Relaxed structures from a DFT study of these cases:
- a 2-atom Co cluster on monolayer 1T-PtSe2
- a single Co adatom on monolayer 1T-PtSe2
- a 3-atom Co cluster on monolayer 1T-PtSe2
- a 4-atom Co cluster on monolayer 1T-PtSe2
- a 5-atom Co cluster on monolayer 1T-PtSe2
- a 6-atom Co cluster on monolayer 1T-PtSe2

They can include metastable forms and reference structures, such as a clean host or a free molecule. Learned potentials proposed many of the starting structures, and made any amorphous part.

A slab (CoPt16Se32, net moment 3 μB), relaxed in r2SCAN+rVV10:
49
Lattice="14.7368 0 0 7.3684 12.7624 0 0 0 21.2" pbc="T T F"
Se 9.2 5.373 1.902
Se 7.411 8.471 1.902
Se 11.027 8.493 1.907
Se 3.684 2.128 1.994
Se 7.369 2.089 2.032
Se 11.051 2.08 2.028
Se 14.738 2.128 1.99
Se 5.513 5.31 1.974
Se 12.906 5.311 1.962
Se 16.579 5.317 1.994
Se 14.774 8.531 2.027
Se 18.388 8.528 2.032
Se 9.21 11.712 1.962
Se 12.933 11.72 2.027
Se 20.222 11.721 2.028
Se 16.579 11.699 2.116
Pt 0.003 0.001 3.313
Pt 3.681 0 3.315
Pt 1.842 3.191 3.318
Pt 5.523 3.191 3.322
Pt 9.212 3.232 3.282
Pt 12.897 3.193 3.313
Pt 3.683 6.378 3.322
Pt 7.37 6.382 3.269
Pt 11.047 6.386 3.253
Pt 14.736 6.378 3.315
Pt 5.563 9.552 3.282
Pt 9.212 9.564 3.253
Pt 12.866 9.555 3.289
Pt 7.358 0.008 3.431
Pt 11.063 0.006 3.434
Pt 16.581 9.558 3.431
Se 1.843 1.059 4.637
Se 3.687 4.255 4.643
Se 7.374 4.283 4.618
Se 11.046 4.286 4.604
Se 14.733 4.257 4.637
Se 5.554 7.435 4.618
Se 9.213 7.447 4.583
Se 12.866 7.434 4.609
Se 7.392 10.614 4.603
Se 11.029 10.616 4.609
Se 5.487 1.083 4.681
Se 12.936 1.087 4.677
Se 16.576 7.401 4.681
Se 9.21 1.16 4.803
Se 14.644 10.582 4.799
Se 18.504 10.587 4.803
Co 16.573 11.696 5.384

A slab (CoPt16Se32, net moment 1.5 μB), relaxed in r2SCAN+rVV10:
49
Lattice="14.7368 0 0 7.3684 12.7624 0 0 0 21.2" pbc="T T F"
Se 3.688 2.125 1.992
Se 7.368 2.137 2.02
Se 11.049 2.126 1.992
Se 14.735 2.126 1.974
Se 5.477 5.289 1.956
Se 9.258 5.291 1.956
Se 12.895 5.322 1.992
Se 16.579 5.322 1.992
Se 11.043 8.503 2.021
Se 14.737 8.513 2.018
Se 18.429 8.503 2.02
Se 7.369 8.563 1.956
Se 9.214 11.697 1.992
Se 12.899 11.697 2.018
Se 16.574 11.696 2.017
Se 20.261 11.696 1.992
Pt 7.368 6.381 3.16
Pt 0 -0.001 3.311
Pt 3.683 0 3.328
Pt 7.369 0.004 3.344
Pt 11.053 0 3.328
Pt 1.842 3.191 3.309
Pt 5.502 3.194 3.334
Pt 9.235 3.195 3.333
Pt 12.894 3.191 3.31
Pt 3.675 6.358 3.334
Pt 11.062 6.358 3.334
Pt 14.737 6.38 3.328
Pt 5.542 9.591 3.333
Pt 9.195 9.591 3.334
Pt 12.891 9.57 3.343
Pt 16.583 9.57 3.344
Se 1.835 1.068 4.637
Se 12.902 1.068 4.637
Se 14.737 4.246 4.637
Se 5.521 1.069 4.665
Se 9.216 1.069 4.665
Se 3.668 4.245 4.657
Se 11.068 4.245 4.658
Se 7.368 4.255 4.689
Se 5.527 7.444 4.689
Se 9.215 7.447 4.694
Se 12.892 7.438 4.666
Se 16.58 7.438 4.665
Se 11.045 10.636 4.666
Se 14.737 10.635 4.666
Se 18.429 10.637 4.666
Se 7.368 10.653 4.658
Co 7.372 6.383 5.756

A slab (CoPt16Se32, net moment 2.5 μB), relaxed in r2SCAN+rVV10:
49
Lattice="14.7368 0 0 7.3684 12.7624 0 0 0 21.2" pbc="T T F"
Se 9.209 5.364 1.903
Se 7.408 8.484 1.904
Se 11.013 8.486 1.903
Se 3.683 2.128 1.994
Se 7.37 2.084 2.031
Se 11.052 2.083 2.03
Se 14.738 2.128 1.994
Se 5.513 5.31 1.969
Se 12.908 5.31 1.968
Se 16.58 5.316 1.994
Se 14.773 8.532 2.03
Se 18.384 8.531 2.031
Se 9.21 11.714 1.968
Se 12.933 11.719 2.031
Se 20.225 11.72 2.031
Se 16.579 11.699 2.109
Pt 0.003 0.002 3.318
Pt 3.682 0.001 3.317
Pt 1.842 3.191 3.321
Pt 5.524 3.192 3.319
Pt 9.211 3.227 3.288
Pt 12.897 3.192 3.318
Pt 3.684 6.379 3.319
Pt 7.373 6.384 3.26
Pt 11.047 6.384 3.257
Pt 14.737 6.379 3.317
Pt 5.558 9.554 3.288
Pt 9.21 9.566 3.258
Pt 12.863 9.553 3.289
Pt 7.359 0.005 3.43
Pt 11.062 0.006 3.43
Pt 16.579 9.561 3.429
Se 1.843 1.059 4.64
Se 3.688 4.256 4.64
Se 7.375 4.284 4.612
Se 11.047 4.286 4.611
Se 14.733 4.257 4.639
Se 5.556 7.435 4.611
Se 9.211 7.445 4.582
Se 12.865 7.433 4.611
Se 7.393 10.615 4.611
Se 11.028 10.615 4.611
Se 5.488 1.084 4.68
Se 12.933 1.085 4.68
Se 16.578 7.402 4.68
Se 9.211 1.15 4.792
Se 14.662 10.592 4.792
Se 18.497 10.593 4.792
Co 16.578 11.698 5.474

A slab (CoPt16Se32, net moment 1 μB), relaxed in r2SCAN+rVV10:
49
Lattice="14.7368 0 0 7.3684 12.7624 0 0 0 21.2" pbc="T T F"
Se 14.71 8.673 1.816
Se 12.891 11.748 1.89
Se 16.576 11.749 1.889
Se 3.669 2.165 1.997
Se 7.378 2.182 1.96
Se 11.091 2.191 1.987
Se 5.488 5.334 2.037
Se 9.223 5.332 1.998
Se 7.362 8.496 1.977
Se 11.043 8.497 1.957
Se 18.417 8.464 1.977
Se 9.196 11.692 1.971
Se 20.267 11.693 1.96
Se 14.743 2.11 2.078
Se 12.978 5.313 2.119
Se 16.544 5.288 2.146
Pt 7.369 0.035 3.232
Pt 12.886 9.617 3.229
Pt 16.556 9.617 3.211
Pt 11.048 0.012 3.254
Pt 5.521 3.2 3.33
Pt 9.223 3.212 3.314
Pt 7.369 6.386 3.324
Pt 11.068 6.393 3.329
Pt 14.725 6.561 3.307
Pt 9.208 9.562 3.293
Pt 20.252 9.562 3.291
Pt 7.359 12.723 3.336
Pt 11.055 12.754 3.275
Pt 1.847 3.069 3.445
Pt 12.912 3.173 3.424
Pt 18.429 6.398 3.406
Se 14.73 10.679 4.539
Se 5.535 1.05 4.599
Se 9.21 1.062 4.594
Se 7.374 4.254 4.648
Se 9.215 7.452 4.633
Se 12.891 7.538 4.62
Se 7.357 10.595 4.632
Se 11.059 10.634 4.597
Se 18.391 10.65 4.574
Se 1.87 0.927 4.688
Se 12.853 0.988 4.659
Se 11.045 4.272 4.679
Se 5.551 7.471 4.664
Se 3.697 4.256 4.829
Co 16.241 5.3 4.817
Se 16.622 7.613 4.782
Se 14.725 3.655 5.133

A slab (CoPt16Se32, net moment 1 μB), relaxed in PBEsol:
49
Lattice="14.8016 0 0 7.4008 12.8186 0 0 0 21.2933" pbc="T T F"
Se 5.447 5.282 1.937
Se 9.351 5.284 1.94
Se 7.402 8.661 1.94
Se 14.801 2.136 2.048
Se 3.688 2.121 2.057
Se 7.399 2.145 2.072
Se 11.115 2.118 2.059
Se 12.975 5.336 2.056
Se 16.633 5.338 2.057
Se 11.095 8.542 2.068
Se 14.803 8.547 2.078
Se 18.509 8.54 2.072
Se 16.651 11.75 2.08
Se 9.258 11.773 2.056
Se 12.953 11.75 2.078
Se 20.343 11.771 2.059
Pt 7.398 6.408 3.041
Pt 14.801 0.007 3.347
Pt 5.53 3.211 3.349
Pt 9.268 3.213 3.348
Pt 12.958 3.2 3.347
Pt 16.644 3.2 3.346
Pt 3.696 6.388 3.349
Pt 11.104 6.391 3.345
Pt 5.566 9.624 3.348
Pt 9.237 9.626 3.345
Pt 3.699 0.002 3.368
Pt 7.401 0.005 3.371
Pt 11.102 0 3.371
Pt 14.803 6.407 3.368
Pt 12.948 9.612 3.369
Pt 16.656 9.611 3.371
Se 3.692 4.268 4.647
Se 11.107 4.27 4.644
Se 7.4 4.401 4.58
Se 5.661 7.413 4.58
Se 9.15 7.419 4.587
Se 7.402 10.688 4.644
Se 1.844 1.072 4.654
Se 5.551 1.079 4.665
Se 9.25 1.081 4.665
Se 12.958 1.072 4.656
Se 14.801 4.265 4.654
Se 12.942 7.472 4.661
Se 16.662 7.472 4.665
Se 11.092 10.676 4.661
Se 14.802 10.682 4.663
Se 18.512 10.675 4.665
Co 7.412 6.415 5.634

A slab (CoPt16Se32, net moment 1.5 μB), relaxed in rev-vdW-DF2:
49
Lattice="14.8747 0 0 7.4374 12.8819 0 0 0 21.3984" pbc="T T F"
Se 3.71 2.13 2.026
Se 11.163 2.13 2.027
Se 14.874 2.147 2.008
Se 5.505 5.325 1.953
Se 9.369 5.326 1.956
Se 13.033 5.369 2.027
Se 16.716 5.369 2.026
Se 7.438 8.671 1.956
Se 9.307 11.823 2.027
Se 20.442 11.823 2.027
Se 7.438 2.163 2.057
Se 11.143 8.58 2.057
Se 14.875 8.593 2.059
Se 18.607 8.58 2.057
Se 13.02 11.806 2.059
Se 16.73 11.806 2.059
Pt 7.436 6.44 3.114
Pt 14.874 0.003 3.346
Pt 13.017 3.219 3.346
Pt 16.732 3.219 3.345
Pt 3.719 0 3.374
Pt 7.437 0.007 3.384
Pt 11.156 0 3.375
Pt 5.552 3.231 3.362
Pt 9.322 3.231 3.363
Pt 3.715 6.414 3.362
Pt 11.16 6.415 3.363
Pt 14.875 6.441 3.374
Pt 5.6 9.678 3.363
Pt 9.276 9.678 3.362
Pt 13.009 9.658 3.384
Pt 16.74 9.658 3.384
Se 1.849 1.079 4.68
Se 5.573 1.086 4.703
Se 9.301 1.085 4.704
Se 13.025 1.079 4.681
Se 3.703 4.285 4.689
Se 11.172 4.285 4.69
Se 14.875 4.283 4.68
Se 7.437 4.375 4.699
Se 5.648 7.474 4.699
Se 9.232 7.477 4.704
Se 13.008 7.504 4.704
Se 16.742 7.504 4.703
Se 11.144 10.733 4.704
Se 14.875 10.735 4.707
Se 18.606 10.733 4.704
Se 7.438 10.753 4.69
Co 7.443 6.444 5.742

A slab (Co2Pt16Se32, net moment 4 μB), relaxed in r2SCAN+rVV10:
50
Lattice="14.7368 0 0 7.3684 12.7624 0 0 0 21.2" pbc="T T F"
Se 16.554 11.873 1.838
Se 7.407 2.093 1.917
Se 11.019 2.126 1.897
Se 3.661 2.132 2.038
Se 14.771 2.146 2.01
Se 9.214 5.347 1.998
Se 12.881 5.324 1.962
Se 18.419 8.448 2.03
Se 7.381 8.508 2.025
Se 11.066 8.502 2.045
Se 14.732 8.512 1.981
Se 9.215 11.681 2.017
Se 12.882 11.664 2.019
Se 20.273 11.685 1.972
Se 5.493 5.342 2.051
Se 16.62 5.299 2.066
Pt 11.046 0.021 3.246
Pt 16.575 9.643 3.211
Pt 7.366 0.012 3.285
Pt 5.547 3.182 3.307
Pt 9.21 3.185 3.264
Pt 12.87 3.194 3.27
Pt 7.372 6.382 3.346
Pt 11.052 6.36 3.347
Pt 14.724 6.37 3.263
Pt 20.258 9.57 3.325
Pt 11.056 12.752 3.341
Pt 22.102 12.76 3.317
Pt 1.847 3.179 3.402
Pt 3.686 6.358 3.445
Pt 9.217 9.568 3.359
Pt 12.919 9.571 3.363
Se 5.546 1.06 4.645
Se 9.216 1.071 4.582
Se 12.871 1.074 4.6
Se 7.383 4.226 4.625
Se 11.039 4.219 4.62
Se 14.779 10.671 4.61
Se 18.386 10.672 4.569
Se 1.837 1.025 4.679
Se 14.69 4.198 4.741
Se 9.218 7.432 4.678
Se 12.934 7.396 4.713
Se 5.55 7.46 4.697
Se 7.356 10.644 4.652
Se 11.066 10.635 4.684
Se 3.67 4.181 4.792
Se 16.55 7.541 4.786
Co 14.859 6.285 5.868
Co 17.18 5.7 6.095

A slab (Co2Pt16Se32, net moment 4 μB), relaxed in r2SCAN+rVV10:
50
Lattice="14.7368 0 0 7.3684 12.7624 0 0 0 21.2" pbc="T T F"
Se 3.668 2.118 1.989
Se 7.386 2.117 1.991
Se 11.062 2.124 1.981
Se 14.734 2.129 1.985
Se 5.526 5.338 1.991
Se 9.196 5.309 2.016
Se 12.895 5.322 2.008
Se 16.591 5.31 2.021
Se 7.371 8.518 1.981
Se 11.057 8.506 2.007
Se 14.731 8.505 2.011
Se 18.413 8.516 1.986
Se 9.21 11.696 1.985
Se 12.894 11.714 2.02
Se 16.582 11.688 1.986
Se 20.263 11.699 1.97
Pt -0.002 -0.001 3.303
Pt 3.667 0.007 3.335
Pt 7.385 0.005 3.334
Pt 11.052 -0.001 3.304
Pt 1.839 3.172 3.335
Pt 5.527 3.191 3.251
Pt 9.216 3.172 3.33
Pt 12.896 3.189 3.318
Pt 3.697 6.393 3.334
Pt 7.355 6.396 3.33
Pt 11.049 6.379 3.333
Pt 14.739 6.379 3.337
Pt 5.525 9.572 3.304
Pt 9.209 9.574 3.318
Pt 12.894 9.575 3.337
Pt 16.578 9.571 3.325
Se 12.894 1.056 4.631
Se 11.056 4.244 4.649
Se 9.204 7.453 4.649
Se 7.361 10.639 4.631
Se 18.428 10.639 4.635
Se 1.822 1.052 4.657
Se 5.524 1.066 4.711
Se 9.228 1.052 4.654
Se 14.735 4.245 4.654
Se 3.686 4.25 4.711
Se 7.378 4.26 4.717
Se 12.893 7.444 4.656
Se 5.525 7.465 4.654
Se 16.584 7.451 4.656
Se 11.043 10.639 4.654
Se 14.745 10.636 4.656
Co 5.543 3.199 5.855
Co 5.526 3.174 8.034

A slab (Co2Pt16Se32, net moment 4 μB), relaxed in r2SCAN+rVV10:
50
Lattice="14.7368 0 0 7.3684 12.7624 0 0 0 21.2" pbc="T T F"
Se 16.566 11.818 1.842
Se 7.367 2.144 1.927
Se 11.005 2.127 1.884
Se 3.668 2.128 2.032
Se 14.771 2.15 2.011
Se 12.882 5.329 1.977
Se 9.213 5.355 2.007
Se 7.38 8.506 2.028
Se 11.069 8.501 2.046
Se 14.742 8.518 1.979
Se 18.417 8.457 2.031
Se 9.218 11.682 2.015
Se 12.881 11.664 1.998
Se 20.278 11.686 1.968
Se 5.499 5.338 2.055
Se 16.608 5.296 2.065
Pt 11.044 0.014 3.236
Pt 16.574 9.643 3.228
Pt 7.369 0.019 3.253
Pt 14.735 0 3.314
Pt 5.541 3.181 3.33
Pt 9.208 3.194 3.267
Pt 12.873 3.196 3.269
Pt 14.722 6.376 3.268
Pt 20.259 9.573 3.326
Pt 11.059 12.748 3.336
Pt 1.852 3.174 3.398
Pt 3.677 6.371 3.436
Pt 7.37 6.384 3.356
Pt 11.053 6.365 3.356
Pt 9.218 9.568 3.358
Pt 12.922 9.575 3.355
Se 5.553 1.048 4.64
Se 9.211 1.068 4.564
Se 12.864 1.073 4.59
Se 7.387 4.234 4.648
Se 11.041 4.218 4.622
Se 14.777 10.686 4.603
Se 18.396 10.675 4.583
Se 1.842 1.023 4.676
Se 9.214 7.437 4.686
Se 12.937 7.403 4.715
Se 5.542 7.465 4.699
Se 7.357 10.646 4.652
Se 11.07 10.632 4.678
Se 14.696 4.135 4.787
Se 3.685 4.195 4.768
Se 16.544 7.517 4.77
Co 14.842 6.233 5.856
Co 17.125 5.627 6.12

A slab (Co2Pt16Se32, net moment 4 μB), relaxed in r2SCAN+rVV10:
50
Lattice="14.7368 0 0 7.3684 12.7624 0 0 0 21.2" pbc="T T F"
Se 4.03 2.031 1.775
Se 14.406 2.052 1.84
Pt 1.845 2.975 1.763
Se 16.547 5.432 1.868
Se 7.421 2.13 2.013
Se 11.017 2.142 2.016
Se 7.376 8.514 2.022
Se 11.046 8.507 2.035
Se 14.733 8.488 2.007
Se 18.418 8.495 1.989
Se 9.224 11.724 2.028
Se 12.915 11.687 2
Se 16.578 11.693 1.993
Se 20.25 11.705 1.979
Se 5.554 5.325 2.062
Se 9.214 5.336 2.065
Se 12.861 5.329 2.072
Pt 11.045 0 3.323
Pt 14.719 0.025 3.325
Pt 12.898 9.566 3.345
Pt 16.581 9.57 3.319
Pt 20.259 9.58 3.32
Pt 14.758 12.755 3.331
Pt 5.63 3.212 3.393
Pt 9.215 3.204 3.38
Pt 12.83 3.203 3.385
Pt 3.698 6.389 3.36
Pt 7.38 6.408 3.387
Pt 11.037 6.403 3.402
Pt 14.701 6.398 3.38
Pt 9.207 9.589 3.352
Pt 11.079 12.717 3.375
Co 3.097 2.451 3.989
Co 16.505 4.413 3.993
Se 18.418 10.636 4.642
Se 5.571 1.054 4.707
Se 9.218 1.056 4.672
Se 12.871 1.058 4.662
Se 7.425 4.296 4.747
Se 11.009 4.283 4.748
Se 5.535 7.486 4.692
Se 9.203 7.488 4.711
Se 12.873 7.479 4.717
Se 16.578 7.461 4.687
Se 7.35 10.649 4.656
Se 11.065 10.595 4.693
Se 14.749 10.631 4.655
Se 1.807 0.776 4.86
Se 14.429 4.371 4.923
Se 3.951 4.395 4.957

A slab (Co2Pt16Se32, net moment 4 μB), relaxed in r2SCAN+rVV10:
50
Lattice="14.7368 0 0 7.3684 12.7624 0 0 0 21.2" pbc="T T F"
Se 16.655 5.267 1.835
Se 3.693 2.127 1.892
Se 5.492 5.284 1.861
Se 18.414 8.528 1.948
Se 7.396 2.119 1.96
Se 11.052 2.13 1.999
Se 14.715 2.119 1.954
Se 12.847 5.349 2.045
Se 9.267 5.352 2.045
Se 7.417 8.541 2.038
Se 9.209 11.651 2.038
Se 12.898 11.653 2.038
Se 16.577 11.7 1.995
Se 20.257 11.704 1.99
Se 14.669 8.531 2.054
Se 11.045 8.516 2.178
Pt 1.854 3.187 3.225
Pt 5.525 3.191 3.232
Pt 3.69 6.368 3.218
Pt 3.684 0.03 3.289
Pt 7.374 0.004 3.319
Pt 11.05 0.001 3.32
Pt 14.729 0.004 3.314
Pt 9.213 3.192 3.323
Pt 12.896 3.189 3.32
Pt 14.786 6.346 3.252
Pt 7.342 6.369 3.262
Pt 16.576 9.57 3.314
Pt 20.253 9.575 3.307
Pt 11.055 6.366 3.478
Pt 9.181 9.589 3.472
Pt 12.898 9.601 3.48
Se 3.687 4.253 4.542
Se 1.844 1.099 4.604
Se 5.522 1.101 4.607
Se 9.206 1.069 4.641
Se 12.898 1.067 4.638
Se 14.788 4.239 4.586
Se 7.329 4.254 4.591
Se 5.5 7.418 4.585
Se 16.61 7.406 4.581
Se 18.416 10.626 4.632
Se 11.057 4.198 4.705
Se 7.302 10.67 4.692
Se 14.788 10.668 4.697
Se 13.015 7.374 4.829
Se 11.045 10.798 4.846
Se 9.073 7.381 4.856
Co 11.002 8.53 5.294
Co 11.925 7.432 7.011

A slab (Co2Pt16Se32, net moment 4 μB), relaxed in r2SCAN+rVV10:
50
Lattice="14.7368 0 0 7.3684 12.7624 0 0 0 21.2" pbc="T T F"
Se 3.683 2.143 2.019
Se 7.369 2.122 1.984
Se 11.052 2.127 1.966
Se 14.736 2.123 1.983
Se 5.54 5.311 1.994
Se 9.218 5.319 1.982
Se 12.891 5.319 1.984
Se 16.565 5.31 1.99
Se 7.354 8.5 2.02
Se 11.052 8.514 2.007
Se 14.75 8.499 2.019
Se 18.422 8.524 1.994
Se 9.216 11.695 2.007
Se 12.89 11.696 2.007
Se 16.575 11.702 1.984
Se 20.267 11.705 1.982
Pt -0.001 0.001 3.318
Pt 3.684 0.004 3.334
Pt 7.369 0.001 3.318
Pt 11.053 0.002 3.302
Pt 5.541 3.196 3.335
Pt 9.212 3.19 3.302
Pt 12.893 3.19 3.302
Pt 16.562 3.196 3.333
Pt 3.683 6.38 3.259
Pt 7.372 6.365 3.335
Pt 11.053 6.38 3.318
Pt 14.733 6.364 3.333
Pt 9.207 9.57 3.336
Pt 12.898 9.57 3.334
Pt 16.591 9.582 3.335
Pt 20.25 9.583 3.334
Se 9.217 1.067 4.631
Se 12.888 1.068 4.63
Se 11.053 4.246 4.631
Se 1.833 1.065 4.653
Se 5.534 1.065 4.653
Se 7.389 4.242 4.655
Se 14.716 4.242 4.655
Se 3.683 4.253 4.712
Se 5.533 7.449 4.721
Se 9.214 7.435 4.653
Se 12.892 7.436 4.653
Se 16.577 7.444 4.713
Se 7.362 10.643 4.652
Se 11.053 10.636 4.656
Se 14.742 10.641 4.653
Se 18.421 10.659 4.655
Co 3.696 6.389 5.86
Co 18.388 6.358 8.036

A slab (Co2Pt16Se32), relaxed in r2SCAN+rVV10:
50
Lattice="14.7368 0 0 7.3684 12.7624 0 0 0 21.2" pbc="T T F"
Se 3.984 1.782 1.631
Se 7.63 2.004 1.72
Se 16.667 11.645 1.948
Se 11.163 2.129 1.969
Se 14.712 2.161 2.013
Pt 2.142 3.259 2.038
Se 5.417 5.301 2.021
Se 9.203 5.338 1.982
Se 16.446 5.585 2.004
Se 7.36 8.511 2.035
Se 12.906 11.619 1.961
Se 20.355 11.705 2.039
Se 12.878 5.359 2.117
Se 11.03 8.507 2.067
Se 14.716 8.497 2.071
Se 18.438 8.451 2.062
Se 9.225 11.696 2.068
Pt 5.686 3.064 3.016
Pt 9.238 3.169 3.232
Pt 14.806 12.729 3.179
Pt 7.322 6.357 3.309
Pt 16.592 9.57 3.349
Pt 11.119 12.689 3.323
Pt 18.476 12.757 3.3
Pt 0.054 0.045 3.392
Pt 12.886 3.231 3.42
Pt 10.998 6.39 3.393
Pt 5.537 9.566 3.369
Pt 9.188 9.566 3.387
Pt 12.874 9.576 3.381
Pt 14.65 6.445 3.5
Pt 18.352 6.354 3.461
Co 3.64 2.442 4.215
Se 9.225 1.048 4.549
Co 16.193 3.331 4.535
Se 7.314 4.164 4.508
Se 5.622 1.055 4.596
Se 14.749 10.677 4.638
Se 12.906 1.072 4.682
Se 10.952 4.242 4.684
Se 5.526 7.422 4.696
Se 9.129 7.421 4.685
Se 7.362 10.645 4.71
Se 11.032 10.62 4.734
Se 18.431 10.65 4.664
Se 12.778 7.511 4.782
Se 16.537 7.513 4.766
Se 1.854 0.973 4.954
Se 14.303 4.487 5.047
Se 3.388 4.505 5.177

A slab (Co2Pt16Se32, net moment 2.5 μB), relaxed in PBEsol:
50
Lattice="14.8016 0 0 7.4008 12.8186 0 0 0 21.2933" pbc="T T F"
Se 12.84 5.283 1.943
Se 16.719 5.3 1.935
Se 7.399 2.142 2.047
Se 11.051 2.116 2.008
Se 14.786 2.13 2.026
Se 14.803 8.65 1.952
Se 18.505 8.565 2.044
Se 16.649 11.835 1.998
Se 3.74 2.122 2.073
Se 5.59 5.31 2.079
Se 9.243 5.358 2.085
Se 7.41 8.537 2.093
Se 11.13 8.533 2.105
Se 9.263 11.739 2.082
Se 12.944 11.739 2.085
Se 20.357 11.747 2.057
Pt 14.791 6.398 3.058
Pt 7.4 0.017 3.342
Pt 11.097 0.012 3.335
Pt 14.8 0.003 3.35
Pt 1.85 3.199 3.308
Pt 9.244 3.204 3.342
Pt 12.915 3.198 3.309
Pt 3.699 6.399 3.321
Pt 16.648 9.688 3.309
Pt 5.572 3.193 3.396
Pt 7.406 6.406 3.397
Pt 11.109 6.385 3.38
Pt 9.265 9.605 3.383
Pt 12.986 9.612 3.386
Pt 20.353 9.619 3.364
Pt 11.109 12.811 3.381
Se 1.842 1.078 4.645
Se 9.252 1.075 4.639
Se 12.945 1.077 4.632
Se 11.098 4.245 4.64
Se 14.789 4.3 4.603
Se 13.091 7.377 4.622
Se 16.548 7.504 4.557
Se 14.825 10.715 4.645
Se 18.498 10.705 4.637
Se 5.562 1.055 4.681
Se 3.606 4.274 4.686
Se 7.418 4.263 4.683
Se 5.521 7.474 4.659
Se 9.267 7.474 4.692
Se 7.404 10.688 4.659
Se 11.116 10.669 4.683
Co 15.043 6.261 5.657
Co 17.303 5.879 5.872

A slab (Co2Pt16Se32, net moment 2.5 μB), relaxed in rev-vdW-DF2:
50
Lattice="14.8747 0 0 7.4374 12.8819 0 0 0 21.3984" pbc="T T F"
Se 12.917 5.315 1.937
Se 16.788 5.332 1.949
Se 11.103 2.128 1.981
Se 14.866 2.141 2.017
Se 7.438 2.15 2.022
Se 18.593 8.602 2.029
Se 14.887 8.673 1.956
Se 20.46 11.805 2.033
Se 16.729 11.899 1.973
Se 3.749 2.134 2.061
Se 5.61 5.343 2.061
Se 9.288 5.385 2.056
Se 7.45 8.581 2.071
Se 11.179 8.575 2.084
Se 9.31 11.799 2.062
Se 13.005 11.799 2.062
Pt 14.862 6.424 3.123
Pt 11.153 0.012 3.338
Pt 1.858 3.216 3.341
Pt 9.289 3.221 3.349
Pt 12.975 3.212 3.321
Pt 3.719 6.431 3.348
Pt 16.733 9.737 3.327
Pt 0 0 3.364
Pt 7.435 0.017 3.351
Pt 5.599 3.21 3.403
Pt 7.444 6.438 3.405
Pt 11.162 6.415 3.388
Pt 9.309 9.657 3.398
Pt 13.048 9.659 3.391
Pt 20.453 9.666 3.371
Pt 11.162 12.874 3.398
Se 16.667 7.544 4.649
Se 1.851 1.078 4.697
Se 5.592 1.064 4.722
Se 9.298 1.08 4.674
Se 13.006 1.08 4.674
Se 3.633 4.3 4.745
Se 7.453 4.284 4.721
Se 11.149 4.265 4.681
Se 14.852 4.293 4.675
Se 13.136 7.428 4.68
Se 5.559 7.516 4.705
Se 9.313 7.511 4.731
Se 7.435 10.74 4.705
Se 11.175 10.72 4.728
Se 14.896 10.769 4.686
Se 18.593 10.762 4.679
Co 15.155 6.262 5.75
Co 17.403 5.888 6.026

A slab (Co2Pt16Se32, net moment 4 μB), relaxed in PBEsol:
50
Lattice="14.8016 0 0 7.4008 12.8186 0 0 0 21.2933" pbc="T T F"
Se 7.405 2.127 2.039
Se 11.1 2.136 2.019
Se 14.797 2.127 2.037
Se 5.592 5.317 2
Se 9.262 5.342 2.038
Se 12.941 5.342 2.038
Se 16.611 5.317 2
Se 18.502 8.593 2
Se 16.646 11.759 2.039
Se 20.358 11.76 2.037
Se 3.701 2.152 2.069
Se 7.388 8.538 2.068
Se 14.815 8.538 2.069
Se 11.102 8.551 2.062
Se 9.256 11.748 2.061
Se 12.946 11.747 2.062
Pt 3.701 6.409 3.19
Pt -0.001 0 3.344
Pt 7.401 0 3.346
Pt 11.101 0.003 3.324
Pt 5.565 3.214 3.35
Pt 9.253 3.203 3.324
Pt 12.948 3.203 3.323
Pt 16.637 3.214 3.349
Pt 7.401 6.392 3.349
Pt 11.101 6.409 3.345
Pt 14.802 6.392 3.349
Pt 16.667 9.621 3.35
Pt 20.337 9.623 3.348
Pt 3.7 0.004 3.359
Pt 9.247 9.612 3.357
Pt 12.955 9.612 3.359
Se 1.844 1.076 4.646
Se 5.557 1.075 4.648
Se 9.258 1.073 4.626
Se 12.944 1.073 4.625
Se 7.417 4.263 4.641
Se 11.101 4.264 4.625
Se 14.785 4.263 4.64
Se 9.248 7.469 4.646
Se 12.955 7.468 4.647
Se 7.391 10.684 4.646
Se 11.101 10.682 4.65
Se 14.811 10.684 4.647
Se 18.502 10.701 4.64
Se 3.699 4.321 4.668
Se 5.511 7.455 4.667
Se 16.695 7.452 4.667
Co 3.699 6.409 5.768
Co 3.715 6.409 7.81

A slab (Co2Pt16Se32, net moment 4 μB), relaxed in rev-vdW-DF2:
50
Lattice="14.8747 0 0 7.4374 12.8819 0 0 0 21.3984" pbc="T T F"
Se 7.444 2.138 2.018
Se 11.157 2.147 2.002
Se 14.869 2.137 2.019
Se 5.609 5.349 1.998
Se 16.703 5.349 1.998
Se 9.308 5.366 2.019
Se 13.004 5.367 2.019
Se 11.156 8.593 2.044
Se 18.593 8.624 1.998
Se 9.301 11.806 2.044
Se 13.01 11.806 2.043
Se 16.73 11.818 2.018
Se 20.458 11.819 2.019
Se 3.719 2.161 2.051
Se 7.426 8.581 2.05
Se 14.887 8.581 2.051
Pt 3.719 6.441 3.238
Pt 11.156 0.004 3.339
Pt 9.3 3.219 3.339
Pt 13.013 3.219 3.338
Pt -0.001 0 3.36
Pt 3.719 0.004 3.372
Pt 7.438 0.001 3.357
Pt 5.593 3.228 3.364
Pt 16.719 3.228 3.364
Pt 7.439 6.424 3.363
Pt 11.156 6.44 3.359
Pt 14.873 6.424 3.364
Pt 9.294 9.66 3.373
Pt 13.018 9.66 3.372
Pt 16.748 9.671 3.364
Pt 20.439 9.67 3.363
Se 1.853 1.08 4.692
Se 5.585 1.079 4.691
Se 9.303 1.077 4.671
Se 13.008 1.078 4.672
Se 3.719 4.324 4.727
Se 7.455 4.285 4.686
Se 11.156 4.285 4.671
Se 14.858 4.284 4.687
Se 5.552 7.499 4.727
Se 9.294 7.505 4.692
Se 13.017 7.506 4.691
Se 16.758 7.5 4.726
Se 7.428 10.737 4.692
Se 11.157 10.735 4.697
Se 14.883 10.738 4.691
Se 18.594 10.755 4.686
Co 3.722 6.442 5.855
Co 18.587 6.439 7.92
